Relaxed structures from a DFT study of an O vacancy near the interface of amorphous Al2O3 on amorphous SiO2

They can include metastable forms and reference structures, such as a clean host or a free molecule. Learned potentials proposed many of the starting structures, and made any amorphous part.

A periodic cell (Al104O295Si70, charge -1, net moment 1 μB), relaxed in HSE06:
469
Lattice="11 11 0 -11 11 0 0 0 24.3453" pbc="T T T"
Al 2.474 2.569 0.117
Al 5.366 12.006 0.057
O -7.513 12.141 0.136
Al -5.719 12.113 0.134
Al 2.487 13.915 0.082
Al 2.15 19.73 0.1
O -7.13 9.288 0.181
O 0.83 1.953 0.295
O 3.044 6.007 0.326
Si 6.941 7.342 0.309
Si -3.991 7.435 0.334
O 3.938 8.901 0.269
O 0.957 13.048 0.275
O 3.069 17.218 0.335
Si -2.191 5.212 0.445
O 4.08 13.162 0.43
Al -5.006 14.74 0.408
Si -2.27 16.175 0.476
O 2.169 10.562 0.644
Al 5.947 15.834 0.636
Al -0.548 2.895 0.832
Al 0.178 0.359 0.906
O -9.3 10.302 0.866
Al 0.525 11.403 0.887
Al -0.498 13.91 0.865
Al -1.263 18.785 1.145
O -3.397 4.37 1.183
Al -1.213 7.792 1.211
O 7.984 8.305 1.227
O -3.474 15.316 1.238
O -1.458 1.463 1.266
O -4.99 6.533 1.285
O 5.93 6.589 1.271
O -2.97 8.342 1.261
O -1.337 12.445 1.284
Al -7.559 10.735 1.357
O 1.806 8.092 1.548
Al 3.685 10.191 1.555
O 2.772 3.311 1.734
O -1.488 6.073 1.655
O 5.101 11.228 1.686
O -1.531 17.062 1.652
O 1.888 19.018 1.693
O -5.853 11.346 1.75
O 2.599 14.578 1.757
Al 2.418 6.439 1.86
Al 2.438 17.402 1.953
Al 4.152 13.893 2.137
O 5.395 15.077 2.1
O -0.083 3.536 2.402
Al -6.578 14.292 2.397
O -0.101 14.604 2.416
O -0.501 19.571 2.458
O -0.491 8.514 2.578
O 0.523 10.882 2.609
Al -2.424 12.266 2.63
Al 8.503 12.251 2.64
O -10.707 11.009 2.687
Al 1.228 20.409 2.683
O 1.23 5.504 2.759
Al 7.393 9.088 2.813
Al 1.217 9.216 2.847
O 7.462 10.842 2.752
O -3.47 10.873 2.774
Al 5.402 6.823 2.912
Al -3.593 9.131 2.867
O 1.229 16.549 2.913
Al 1.61 3.661 3.046
Al -3.89 4.112 3.026
Al -0.643 5.162 2.956
Al -5.568 6.789 3.01
O -8.011 10.221 3.03
Al -0.642 16.241 2.97
O -5.132 8.432 3.104
O 5.811 8.486 3.128
O 3.022 9.92 3.148
O -3.832 13.328 3.08
O 7.07 13.273 3.07
Al -3.815 15.189 3.071
O 3.635 6.568 3.21
Al 5.911 11.861 3.229
Al -5.067 11.956 3.232
Al 1.526 14.707 3.181
O 3.694 17.476 3.247
O 4.382 12.963 3.61
O -2.241 4.422 3.677
O -6.485 13.113 3.739
O -2.196 15.468 3.716
O 1.634 13.027 3.923
O -4.682 16.601 3.93
O 1.647 2.072 3.96
O -4.656 5.57 3.981
Al 0.317 11.904 4.019
Al 0.239 1.044 4.082
O -2.569 8.416 4.09
O 8.439 8.456 4.061
O -1.398 12.388 4.051
O 9.472 12.403 4.095
Al -0.762 19.089 4.225
O 2.848 4.132 4.302
O -0.765 6.252 4.316
Al -0.794 7.989 4.326
O -0.779 17.352 4.313
O 2.762 15.087 4.435
O 0.974 19.707 4.39
O 0.978 8.567 4.49
Al -7.155 10.402 4.545
O -5.44 10.889 4.637
Al 3.858 10.307 4.651
O 5.538 10.869 4.675
Al 3.061 5.803 4.755
Al 3.036 16.772 4.778
Al -7.832 13.394 4.981
Al 3.145 13.357 4.988
Al -1.878 5.202 5.318
Al -1.825 16.257 5.336
O -0.158 3.146 5.534
O -7.431 8.896 5.482
O 0.25 10.901 5.517
Al -1.593 13.406 5.481
O -0.115 14.313 5.468
Al -1.69 2.336 5.567
O 3.561 8.835 5.602
O -10.787 10.988 5.556
O 2.983 11.543 5.596
O -7.989 11.591 5.599
O 4.404 5.76 5.837
Al -4.787 5.956 5.793
Al -3.107 8.235 5.787
Al 7.911 8.246 5.757
O 4.391 16.729 5.85
Al -4.778 16.976 5.761
Al 1.877 19.423 5.832
Al 1.877 8.354 5.948
O -2.99 6.411 6.002
O -2.99 17.426 5.966
O -2.661 3.694 6.089
O 1.99 6.609 6.094
O -3.018 10.059 6.096
O 7.974 10.05 6.115
O -2.603 14.711 6.085
O 1.996 17.679 6.062
O -4.893 7.751 6.162
O 6.126 7.757 6.183
O -1.152 8.334 6.185
Al -4.491 11.073 6.174
Al 6.51 11.055 6.21
O -1.138 19.387 6.179
Al -1.308 10.443 6.462
Al 9.698 10.411 6.497
Al -9.378 11.2 6.595
Al 1.613 11.159 6.621
O -4.392 12.707 6.572
O 6.571 12.704 6.564
O -0.702 5.457 6.701
O -7.51 14.04 6.676
O 3.515 13.98 6.695
O -0.672 16.531 6.718
Al -6.284 8.615 6.785
O -1.513 12.247 6.786
Al 4.742 8.565 6.87
O 9.391 12.201 6.885
O -4.905 15.628 7.019
Al -0.046 3.903 7.066
Al -0.027 14.965 7.055
O 6.078 15.629 7.065
O -5.39 10.048 7.224
Al -3.884 14.212 7.15
Al 7.075 14.198 7.176
Al 4.334 4.587 7.268
O -9.277 9.534 7.292
O 5.597 10.04 7.26
Al 4.315 15.574 7.283
O 1.707 9.511 7.357
Al -1.196 6.897 7.586
Al -1.154 17.974 7.594
O 1.279 1.468 7.75
O 1.516 4.251 7.71
O 1.276 12.466 7.727
O 1.549 15.282 7.685
Al 1.824 5.958 7.795
Al 1.837 17.009 7.758
O 10.166 10.449 8.233
O -0.874 10.48 8.197
Al 2.505 2.839 8.258
O 3.511 5.881 8.336
Al -0.488 12.323 8.347
Al 2.502 13.84 8.256
O 3.506 16.889 8.338
Al -0.491 1.298 8.373
O -0.883 3.103 8.423
O 0.453 6.948 8.448
O -6.995 8.764 8.443
O -0.863 14.129 8.395
O -2.236 8.111 8.507
O 4.016 8.757 8.513
O 0.48 17.985 8.457
O -2.219 19.131 8.532
O -2.294 5.688 8.736
O -2.273 16.708 8.741
Al -8.561 9.388 8.963
Al 2.448 9.379 9.017
Al -5.294 9.596 8.953
Al 5.72 9.613 8.993
O -3.644 14.321 8.954
O 7.331 14.299 8.974
O -6.749 14.631 8.972
O 4.228 14.634 8.989
Al -2.068 9.701 9.22
Al 8.944 9.715 9.255
O -3.683 10.371 9.311
O 7.328 10.392 9.335
Al -2.022 15.067 9.347
Al -2.044 4.047 9.357
Al -3.258 6.996 9.394
Al -3.238 18.006 9.408
O -4.782 7.911 9.605
O 6.236 7.921 9.622
O -5.946 11.093 9.703
O 5.06 11.112 9.727
Al -5.173 14.655 9.835
O -8.57 10.851 9.95
O 1.918 13.731 9.949
Al 5.805 14.651 9.855
O 1.937 2.732 9.958
O 2.43 10.854 9.971
Al 3.704 5.337 10.124
Al 3.687 16.34 10.121
O -0.168 1.023 10.207
O 1.754 5.45 10.212
Al 0.679 6.868 10.225
O -0.171 12.028 10.181
O 1.748 16.451 10.229
Al 0.69 17.881 10.235
O 1.897 8.201 10.297
O 1.908 19.218 10.268
O -5.389 16.293 10.393
O 5.602 16.29 10.399
Al -4.34 11.619 10.501
Al 6.667 11.638 10.527
O -1.484 9.859 10.829
Al -9.416 12.233 10.81
Al 1.578 12.234 10.813
O -1.26 4.164 10.905
O 9.503 9.87 10.874
O -2.718 12.206 10.904
O 8.287 12.226 10.932
O -1.232 15.148 10.899
O -3.217 6.74 11.124
O 4.007 6.87 11.109
Al -6.986 10.814 11.089
Al 4.023 10.821 11.113
O -5.083 13.404 11.1
O 5.911 13.407 11.125
O -3.212 17.74 11.139
O 4.005 17.877 11.091
Al -5.146 6.967 11.196
Al 5.863 6.967 11.209
O -0.675 7.245 11.179
Si -1.359 11.404 11.195
Si 9.642 11.416 11.229
O -0.672 18.247 11.189
Al 1.532 3.952 11.299
Al 1.52 14.949 11.298
Si 2.93 7.971 11.613
Si 2.93 18.982 11.586
O 3.335 4.149 11.692
O 3.326 15.138 11.697
O -7.323 9.319 11.874
O 3.678 9.315 11.873
O -5.205 10.912 11.931
O 5.802 10.914 11.951
Si -1.946 7.071 12.134
O -7.923 11.966 12.055
O 3.085 11.973 12.072
O 0.94 2.356 12.201
O 0.937 13.337 12.203
Si -1.939 18.061 12.152
O -3.424 3.983 12.281
O -3.406 14.965 12.253
Si -1.842 4.292 12.405
Si -1.825 15.273 12.397
O 0.921 4.93 12.642
Si -4.566 13.945 12.597
Si 6.428 13.951 12.622
O -0.838 11.607 12.709
O 10.166 11.629 12.739
O 0.911 15.908 12.651
O 1.992 18.349 12.715
O 2.009 7.359 12.77
O -4.992 7.759 12.759
O 6.012 7.753 12.779
O -1.734 16.736 13.048
O -1.743 5.758 13.05
O -2.429 8.241 13.135
O -2.427 19.215 13.172
Si -0.219 2.012 13.321
Si 3.716 4.017 13.284
Si -0.224 12.98 13.317
O -5.682 14.849 13.34
Si 3.702 15.017 13.29
O -1.267 3.204 13.417
O -1.266 14.178 13.414
O 5.302 14.843 13.362
Si -4.922 11.23 13.49
Si 6.088 11.233 13.51
O -4.154 12.67 13.506
O 6.853 12.675 13.524
Si 1.666 5.973 13.579
Si 1.661 16.979 13.553
Si -7.77 12.092 13.687
Si 3.237 12.099 13.704
Si -3.931 8.399 13.774
Si 7.069 8.393 13.802
O -7.882 13.676 13.993
O 3.102 13.681 14.012
O 3.09 16.316 14.044
O 3.098 5.303 14.053
O -4.119 10 14.105
O 6.889 10 14.119
O -6.361 11.481 14.177
O 4.649 11.495 14.194
O -8.889 11.2 14.422
O 2.133 11.191 14.441
O 0.726 17.469 14.747
O 0.731 6.416 14.797
O 0.15 1.746 14.86
O 0.139 12.689 14.856
O -4.008 7.703 15.23
O 6.971 7.721 15.27
Si -9.924 11.648 15.586
Si 1.063 11.593 15.588
Si 0.01 6.503 16.217
O 0.275 10.325 16.153
Si 0.059 17.526 16.192
O 0.265 21.418 16.2
O -1.171 5.411 16.415
O -1.152 16.464 16.378
O -0.636 7.967 16.463
O -0.547 19 16.466
O -9.094 12.37 16.741
Si -4.127 7.823 16.828
O 1.834 12.268 16.808
Si 6.842 7.81 16.871
O 1.224 17.18 17.24
O 1.137 6.26 17.332
O 5.415 7.193 17.32
O -5.581 7.295 17.293
Si -0.27 9.306 17.282
O -3.849 9.398 17.252
O 7.057 9.384 17.338
Si -0.283 20.358 17.29
O -3.187 6.695 17.5
O -2.769 12.168 17.522
O -3.161 17.724 17.529
O 8.164 12.143 17.557
Si -2.169 5.47 17.697
O 1.752 14.656 17.75
Si -2.099 16.534 17.695
O 1.576 3.719 17.77
O -2.835 3.972 17.831
O -7.857 8.165 17.899
O -2.732 15.019 17.865
O 3.249 8.249 18.004
O 9.423 9.933 18.043
Si -2.991 10.578 18.017
Si 1.829 2.179 18.114
O -1.513 9.959 18.062
Si 7.95 10.563 18.073
Si 1.881 13.116 18.155
Si 1.815 5.211 18.331
O 3.389 5.605 18.326
Si -6.765 7.05 18.331
Si 1.926 16.172 18.263
O 3.492 16.596 18.307
Si 4.23 7.007 18.372
O 0.755 8.944 18.462
Si -2.937 13.521 18.478
Si 7.988 13.498 18.505
O 0.731 20.043 18.492
O 3.299 12.845 18.874
O -7.755 13.035 18.883
O -1.168 17.093 18.909
O -1.315 5.952 18.987
Si -8.749 8.975 18.961
O -8.179 10.464 19.018
O 0.72 1.484 19.098
Si 2.221 8.855 19.085
O -4.45 13.298 19.055
O 6.478 13.27 19.085
O 0.761 12.564 19.215
O 2.644 10.343 19.463
O -3.718 10.789 19.46
O 7.281 10.805 19.544
O 1.159 16.234 19.692
O -1.985 2.465 19.783
O 1.063 5.261 19.773
Si -7.667 11.734 19.843
O -1.92 13.439 19.76
O 4.734 7.11 19.922
O -6.285 7.28 19.874
Si 3.325 11.681 20
Si -4.656 11.997 20.018
Si 6.313 12 20.097
O -6.149 11.473 20.189
Si -0.286 16.759 20.228
Si -0.407 5.717 20.304
O 4.851 11.377 20.276
O 2.325 7.871 20.37
O 2.382 19.212 20.379
Si 0.756 1.273 20.728
Si 0.794 12.387 20.845
O -1.297 15.744 20.965
O -1.299 4.662 21.142
Si 3.672 7.354 21.14
Si -7.282 7.647 21.115
O -8.683 11.97 21.098
Si -1.382 14.175 21.113
Si -1.356 3.073 21.164
O 2.369 12.181 21.24
O 0.196 2.646 21.346
O -0.196 6.91 21.337
O 10.784 11.149 21.321
O 0.062 17.809 21.366
O -0.118 11.215 21.461
O -4.306 12.455 21.492
O 6.609 12.589 21.549
O 0.134 13.717 21.459
O 4.209 8.609 22.015
O -6.639 8.869 21.96
O -1.124 19.896 22.009
O 3.472 6.067 22.071
O -1.239 9.053 22.14
O 3.463 17.366 22.05
O -2.364 13.86 22.344
O -2.192 2.573 22.447
Si 9.885 10.426 22.479
O 8.376 11.002 22.523
Si -0.144 7.924 22.576
Si -0.015 18.857 22.58
Si -1.017 10.557 22.65
Si 7.687 12.442 22.723
Si -3.327 12.634 22.713
O 1.363 8.451 22.859
O -2.421 11.324 22.909
O 1.459 19.425 22.924
O 2.561 15.105 23.211
O 2.748 3.78 23.286
Si 4.948 9.16 23.313
Si -5.983 9.36 23.336
O 5.114 10.735 23.282
Si 3.522 16.392 23.349
Si 3.613 5.135 23.42
O -5.378 10.816 23.371
O -4.802 8.287 23.646
O 6.295 8.318 23.565
O -5.821 15.726 23.606
O 5.056 15.88 23.554
O -3.107 6.273 23.935
O -3.08 17.251 23.924
O -0.629 7.382 24.013
O 10.439 10.474 23.971
O -4.267 13.132 23.995
O -0.55 18.348 24.009
O -0.284 10.429 24.074
O 6.92 12.685 24.118
O -1.119 4.217 24.22
Al 2.117 8.874 24.316
O -1.195 15.166 24.261

A periodic cell (Al104O295Si70, charge -2), relaxed in HSE06:
469
Lattice="11 11 0 -11 11 0 0 0 24.3453" pbc="T T T"
Al 5.355 12.02 0.052
Al 2.469 13.922 0.082
Al 2.147 19.698 0.113
Al 2.546 2.59 0.196
O -7.138 9.258 0.193
O -7.562 12.092 0.189
Al -5.741 12.193 0.204
O 0.877 1.99 0.35
O 3.075 6.036 0.332
Si -3.994 7.449 0.327
Si 6.934 7.358 0.32
O 3.949 8.92 0.265
O 0.943 13.052 0.262
O 3.047 17.205 0.34
Si -2.194 5.216 0.447
O 4.069 13.18 0.426
Al -4.994 14.642 0.355
Si -2.305 16.164 0.477
Al 5.937 15.844 0.631
O 2.173 10.57 0.654
Al -0.522 2.913 0.848
Al -0.524 13.907 0.849
Al 0.212 0.381 0.894
O -9.323 10.257 0.885
Al 0.503 11.404 0.884
O -3.408 4.382 1.181
Al -1.206 7.788 1.209
O 7.978 8.327 1.236
O -3.493 15.297 1.21
Al -1.287 18.77 1.166
O -1.452 1.487 1.261
O -5.004 6.545 1.268
O 5.928 6.639 1.301
O -2.963 8.331 1.264
O -1.318 12.41 1.268
Al -7.558 10.708 1.37
O 1.824 8.099 1.559
Al 3.694 10.193 1.566
O -1.486 6.072 1.656
O 5.098 11.252 1.684
O -1.556 17.051 1.653
O 1.862 18.989 1.705
O 2.845 3.373 1.79
O -5.855 11.275 1.768
O 2.575 14.586 1.76
Al 2.443 6.442 1.87
Al 2.402 17.374 1.959
Al 4.135 13.907 2.135
O 5.382 15.088 2.093
O -0.067 3.547 2.422
Al -6.464 14.339 2.444
O -0.142 14.588 2.417
O -0.527 19.578 2.465
O -0.484 8.506 2.576
O 0.515 10.878 2.607
Al -2.437 12.248 2.607
Al 8.511 12.268 2.634
O -10.722 11.014 2.679
Al 1.21 20.406 2.674
O 1.236 5.521 2.754
Al 7.369 9.112 2.812
Al 1.22 9.221 2.848
O -3.454 10.84 2.764
O 7.461 10.865 2.75
Al 5.404 6.873 2.945
Al -3.595 9.115 2.866
O 1.187 16.535 2.93
Al -3.891 4.124 3.022
Al -0.626 5.172 2.958
Al -5.586 6.778 2.998
O -8.035 10.203 3.042
Al -0.712 16.213 2.981
Al 1.637 3.676 3.063
O -5.129 8.409 3.119
O 5.759 8.569 3.105
O -3.83 13.283 3.071
O 7.072 13.29 3.068
Al -3.975 15.213 3.061
O 3.632 6.596 3.243
O 3.017 9.94 3.156
Al -5.074 11.94 3.221
Al 5.913 11.879 3.225
Al 1.489 14.704 3.187
O 3.676 17.459 3.237
O 4.378 12.98 3.609
O -2.242 4.434 3.675
O -6.51 13.07 3.746
O -2.285 15.465 3.725
O 1.629 13.02 3.911
O 1.649 2.071 3.961
O -4.668 5.568 3.977
Al 0.305 11.905 4.013
O -1.409 12.376 4.036
O -4.615 16.79 4.01
Al 0.241 1.049 4.069
O -2.564 8.411 4.093
O 8.402 8.473 4.072
O 9.473 12.417 4.094
Al -0.789 19.099 4.223
O -0.757 6.256 4.323
Al -0.792 7.991 4.325
O -0.842 17.359 4.301
O 2.789 4.148 4.389
O 2.738 15.085 4.437
O 0.952 19.706 4.386
O 0.973 8.579 4.494
Al -7.161 10.422 4.539
Al 3.864 10.321 4.648
O -5.435 10.873 4.641
O 5.538 10.901 4.683
Al 3.069 5.816 4.777
Al 3.02 16.77 4.771
Al -7.83 13.399 4.984
Al 3.134 13.362 4.982
Al -1.878 5.209 5.315
Al -1.886 16.278 5.33
Al -1.622 13.419 5.445
O -0.12 14.292 5.441
O -0.163 3.173 5.535
O -7.441 8.909 5.482
O 0.246 10.905 5.516
Al -1.686 2.352 5.561
O 3.556 8.855 5.607
O -10.79 11.002 5.553
O -7.989 11.597 5.615
O 2.981 11.554 5.598
Al -4.797 5.963 5.786
Al -3.112 8.237 5.784
Al 7.904 8.284 5.775
O 4.38 16.727 5.84
Al -4.78 17.027 5.801
Al 1.868 19.433 5.819
O 4.402 5.786 5.875
Al 1.873 8.369 5.948
O -3 6.413 5.993
O 1.984 17.686 6.045
O -2.669 3.704 6.087
O 1.988 6.631 6.11
O -3.023 10.061 6.098
O 7.963 10.082 6.133
O -2.598 14.725 6.113
O -2.96 17.477 6.088
O -4.901 7.755 6.171
O 6.127 7.799 6.213
O -1.155 8.334 6.191
Al -4.496 11.081 6.17
Al 6.497 11.082 6.22
O -1.146 19.423 6.167
Al 9.698 10.424 6.49
Al -1.318 10.462 6.451
Al -9.383 11.209 6.594
Al 1.609 11.168 6.616
O -4.393 12.712 6.591
O 6.55 12.725 6.591
O -0.71 5.471 6.71
O -7.496 14.038 6.7
O 3.505 13.988 6.696
O -0.673 16.526 6.686
Al -6.29 8.632 6.777
O -1.522 12.263 6.766
Al 4.73 8.593 6.878
O 9.391 12.219 6.881
Al -0.051 14.957 7.025
O -4.901 15.649 7.044
Al -0.046 3.92 7.068
O 6.068 15.647 7.074
O -5.391 10.057 7.227
Al -3.891 14.221 7.159
Al 7.071 14.219 7.18
Al 4.335 4.596 7.281
O -9.288 9.538 7.289
O 5.576 10.072 7.27
Al 4.302 15.584 7.277
O 1.701 9.522 7.362
Al -1.194 6.916 7.585
Al -1.21 17.954 7.555
O 1.514 4.263 7.718
O 1.267 12.471 7.726
O 1.522 15.281 7.671
Al 1.802 17.009 7.728
O 1.273 1.476 7.753
Al 1.824 5.972 7.796
O -0.889 10.496 8.189
O 10.159 10.463 8.231
Al 2.481 13.85 8.246
Al 2.501 2.846 8.256
Al -0.501 12.334 8.332
O 3.471 16.892 8.326
Al -0.497 1.311 8.367
O -0.884 3.116 8.427
O 3.503 5.891 8.355
O -6.999 8.773 8.442
O -0.868 14.133 8.392
O 0.446 17.978 8.436
O 0.451 6.955 8.459
O -2.238 8.119 8.515
O 4.011 8.767 8.524
O -2.23 19.137 8.528
O -2.299 5.698 8.742
O -2.272 16.71 8.754
Al -8.571 9.389 8.953
Al 2.439 9.384 9.018
Al -5.3 9.602 8.951
Al 5.717 9.623 8.996
O -3.644 14.324 8.967
O 7.329 14.313 8.98
O -6.749 14.65 8.996
O 4.217 14.651 8.993
Al -2.074 9.711 9.215
Al 8.941 9.72 9.246
O -3.69 10.375 9.318
O 7.324 10.4 9.338
Al -2.021 15.068 9.349
Al -2.046 4.059 9.358
Al -3.263 7.005 9.397
Al -3.241 18.012 9.409
O -4.788 7.918 9.61
O 6.233 7.931 9.632
O -5.951 11.101 9.703
O 5.056 11.12 9.733
Al -5.17 14.664 9.846
O -8.579 10.851 9.946
O 1.909 13.74 9.945
Al 5.798 14.66 9.853
O 1.936 2.739 9.959
O 2.422 10.857 9.975
Al 3.704 5.337 10.13
Al 3.671 16.343 10.106
O -0.175 1.032 10.206
O 1.749 5.455 10.233
Al 0.675 6.872 10.233
O -0.179 12.036 10.176
O 1.731 16.455 10.234
Al 0.669 17.881 10.206
O 1.893 8.207 10.303
O 1.891 19.217 10.257
O -5.383 16.3 10.411
O 5.593 16.296 10.401
Al -4.346 11.623 10.502
Al 6.664 11.645 10.528
O -1.485 9.864 10.824
Al -9.422 12.237 10.801
Al 1.57 12.242 10.804
O -1.266 4.17 10.911
O 9.499 9.875 10.868
O -2.725 12.209 10.909
O 8.282 12.231 10.941
O -1.235 15.145 10.905
O -3.222 6.744 11.129
O 4.007 6.875 11.114
Al -6.996 10.813 11.079
Al 4.016 10.824 11.112
O -5.085 13.407 11.108
O 5.909 13.413 11.124
O -3.213 17.748 11.143
O 3.99 17.879 11.08
Al -5.159 6.97 11.193
Al 5.862 6.974 11.214
O -0.676 7.249 11.193
Si -1.363 11.41 11.191
Si 9.638 11.42 11.226
O -0.672 18.25 11.192
Al 1.534 3.955 11.306
Al 1.51 14.956 11.297
Si 2.928 7.974 11.615
Si 2.913 18.981 11.574
O 3.338 4.15 11.7
O 3.317 15.139 11.695
O -7.338 9.319 11.863
O 3.672 9.321 11.879
O -5.209 10.907 11.93
O 5.801 10.915 11.953
O -7.92 11.975 12.042
Si -1.953 7.072 12.139
O 3.089 11.986 12.064
O 0.938 2.355 12.2
O 0.933 13.337 12.202
Si -1.939 18.066 12.152
O -3.429 3.988 12.293
O -3.406 14.962 12.269
Si -1.847 4.294 12.41
Si -1.825 15.274 12.404
Si -4.565 13.94 12.605
Si 6.423 13.953 12.622
O 0.925 4.921 12.66
O -0.844 11.609 12.707
O 10.164 11.63 12.738
O 0.91 15.904 12.664
O 1.989 18.352 12.717
O 2.011 7.358 12.772
O -5.005 7.751 12.762
O 6.012 7.756 12.787
O -1.746 5.76 13.057
O -2.441 8.239 13.142
O -1.736 16.74 13.05
O -2.425 19.22 13.174
Si -0.22 2.013 13.32
Si 3.718 4.015 13.29
Si -0.226 12.979 13.317
Si 3.694 15.016 13.286
O -1.27 3.203 13.419
O -1.263 14.18 13.422
O -5.682 14.84 13.354
O 5.294 14.84 13.362
Si -4.93 11.223 13.488
Si 6.083 11.235 13.511
O -4.157 12.661 13.511
O 6.848 12.678 13.526
Si 1.674 5.973 13.584
Si 1.664 16.982 13.554
Si -7.774 12.092 13.674
Si 3.233 12.101 13.695
Si -3.945 8.39 13.779
Si 7.071 8.397 13.806
O -7.887 13.673 13.993
O 3.094 13.681 14.012
O 3.094 16.318 14.042
O 3.106 5.303 14.06
O -4.137 9.99 14.111
O 6.885 10.003 14.125
O -6.369 11.479 14.173
O 4.643 11.497 14.194
O -8.899 11.192 14.389
O 2.123 11.182 14.413
O 0.747 6.425 14.803
O 0.741 17.47 14.759
O 0.155 1.748 14.859
O 0.136 12.681 14.856
O -4.023 7.689 15.235
O 6.981 7.723 15.274
Si -9.918 11.64 15.567
Si 1.077 11.594 15.579
Si 0.034 6.506 16.226
O 0.3 10.338 16.183
Si 0.085 17.515 16.209
O 0.266 21.413 16.178
O -1.146 5.413 16.42
O -1.129 16.458 16.391
O -0.609 7.972 16.472
O -0.513 18.99 16.491
O -9.061 12.344 16.715
Si -4.12 7.808 16.835
O 1.892 12.291 16.759
Si 6.859 7.805 16.876
O -3.84 9.385 17.248
O 1.163 6.253 17.337
O 5.435 7.18 17.325
O -5.563 7.268 17.32
Si -0.255 9.31 17.3
O 7.074 9.379 17.344
O 1.247 17.153 17.252
Si -0.257 20.362 17.289
O -3.163 6.69 17.498
O 8.184 12.137 17.539
O -2.762 12.155 17.508
O -3.138 17.721 17.526
O 1.603 3.703 17.718
Si -2.142 5.468 17.703
Si -2.084 16.525 17.703
O -2.806 3.968 17.83
O 1.763 14.637 17.797
O -7.848 8.136 17.901
O -2.721 15.011 17.851
O 3.241 8.191 17.981
O 9.445 9.927 18.037
Si -2.988 10.571 18.014
Si 1.852 2.165 18.082
O -1.509 9.951 18.069
Si 7.974 10.56 18.069
Si 1.921 13.086 18.139
Si 1.841 5.182 18.314
O 3.417 5.566 18.32
Si 1.937 16.158 18.297
O 3.506 16.577 18.343
Si -6.753 7.032 18.356
Si 4.246 6.975 18.372
O 0.765 8.941 18.482
Si -2.914 13.512 18.466
Si 8.009 13.49 18.492
O 0.771 20.087 18.487
O 3.343 12.816 18.854
O -7.743 13.031 18.869
O -1.17 17.07 18.933
O -1.286 5.954 18.991
Si -8.712 8.982 18.957
O -8.09 10.453 18.988
O -4.424 13.301 19.049
O 0.729 1.479 19.052
Si 2.243 8.822 19.074
O 6.496 13.263 19.063
O 0.811 12.462 19.167
O 2.72 10.303 19.408
O -3.729 10.784 19.447
O 7.323 10.81 19.544
O -1.873 13.422 19.724
O 1.162 16.244 19.718
O -1.974 2.441 19.775
O 1.082 5.205 19.752
Si -7.643 11.734 19.837
O 4.745 7.096 19.919
O -6.279 7.286 19.895
Si 3.372 11.641 19.97
Si -4.63 12.012 20.029
Si 6.346 12.001 20.09
O -6.131 11.526 20.234
Si -0.376 5.679 20.303
O 4.896 11.352 20.262
Si -0.293 16.738 20.259
O 2.344 7.854 20.369
O 2.394 19.234 20.383
Si 0.751 1.258 20.682
Si 0.843 12.346 20.805
O -1.292 15.699 20.984
O -1.299 4.636 21.121
Si -7.277 7.668 21.137
O -8.699 11.932 21.062
Si -1.304 14.12 21.088
Si -1.343 3.047 21.157
Si 3.693 7.345 21.15
O 10.736 11.149 21.228
O 2.409 12.113 21.21
O 0.215 2.632 21.318
O 0.251 13.736 21.341
O -0.121 6.835 21.363
O 0.035 17.792 21.396
O -0.113 11.236 21.459
O -4.22 12.476 21.479
O 6.629 12.612 21.534
O 4.232 8.614 22.003
O -6.628 8.889 21.972
O -1.109 19.907 22.01
O 3.502 6.061 22.081
O -1.144 9.007 22.076
O 3.457 17.38 22.059
O -2.164 2.547 22.446
Si 9.887 10.448 22.439
O -2.168 13.679 22.357
O 8.361 10.988 22.509
Si -0.083 7.88 22.577
Si -0.986 10.504 22.626
Si -0.014 18.863 22.595
Si 7.692 12.437 22.721
Si -3.249 12.544 22.724
O 1.418 8.41 22.868
O -2.438 11.165 22.877
O 1.471 19.407 22.923
O 2.554 15.105 23.203
O 2.798 3.784 23.33
Si 4.956 9.174 23.308
O 5.114 10.752 23.27
Si 3.51 16.394 23.35
Si 3.662 5.142 23.448
Si -5.989 9.404 23.357
O -5.435 10.876 23.395
O 5.047 15.886 23.547
O 6.304 8.338 23.565
O -5.766 15.767 23.625
O -4.787 8.338 23.655
O -3.108 6.282 23.932
O 10.49 10.579 23.898
O -3.079 17.277 23.932
O -0.611 7.381 24.013
O -4.125 13.07 24
O -0.548 18.387 24.032
O -0.25 10.397 24.051
O 6.914 12.692 24.106
O -1.124 4.218 24.225
Al 2.13 8.88 24.331
O -1.207 15.177 24.253
